Relaxed surfaces of VAgLiO4H (P21)

Miller indices refer to the conventional cell with roughly a = 4.8 Å, b = 4.7 Å, c = 8.3 Å, beta = 93.0°. A slab's termination, or an adsorbate's site, needn't be the most stable one. Unless it was free, the lattice is the bulk crystal's, which may come from another functional.

A (001) slab (4 Ag, 4 H, 4 Li, 16 O and 4 V atoms), relaxed in r2SCAN+rVV10:
32
Lattice="4.9122 0 0 0 4.887 0 0 0 30.0091" pbc="T T F"
H 0.864 1.627 7.398
O 1.397 2.145 8.014
O 3.501 0.236 8.245
V 2.501 1.189 9.129
Ag 0.053 3.673 9.111
O 3.425 2.241 10.111
O 1.515 0.231 10.157
Li 0.027 1.243 11.029
Li 2.471 3.667 11.07
O 3.954 4.664 11.924
O 0.985 2.686 12.002
Ag 2.558 1.251 13.025
V 0.034 3.728 12.964
O 0.988 4.741 13.864
O 3.907 2.751 14.072
H 3.527 3.272 14.829
H 1.071 0.867 15.181
O 1.451 1.388 15.937
O 3.444 4.285 16.145
V 2.49 0.411 17.045
Ag 0.102 2.888 16.984
O 3.441 1.453 18.007
O 1.498 4.362 18.085
Li 0.015 0.472 18.939
Li 2.483 2.896 18.98
O 0.969 1.898 19.898
O 3.971 3.908 19.852
Ag 2.509 0.466 20.898
V 0.045 2.95 20.88
O 1.045 3.903 21.764
O 3.853 1.994 21.995
H 3.32 2.512 22.611
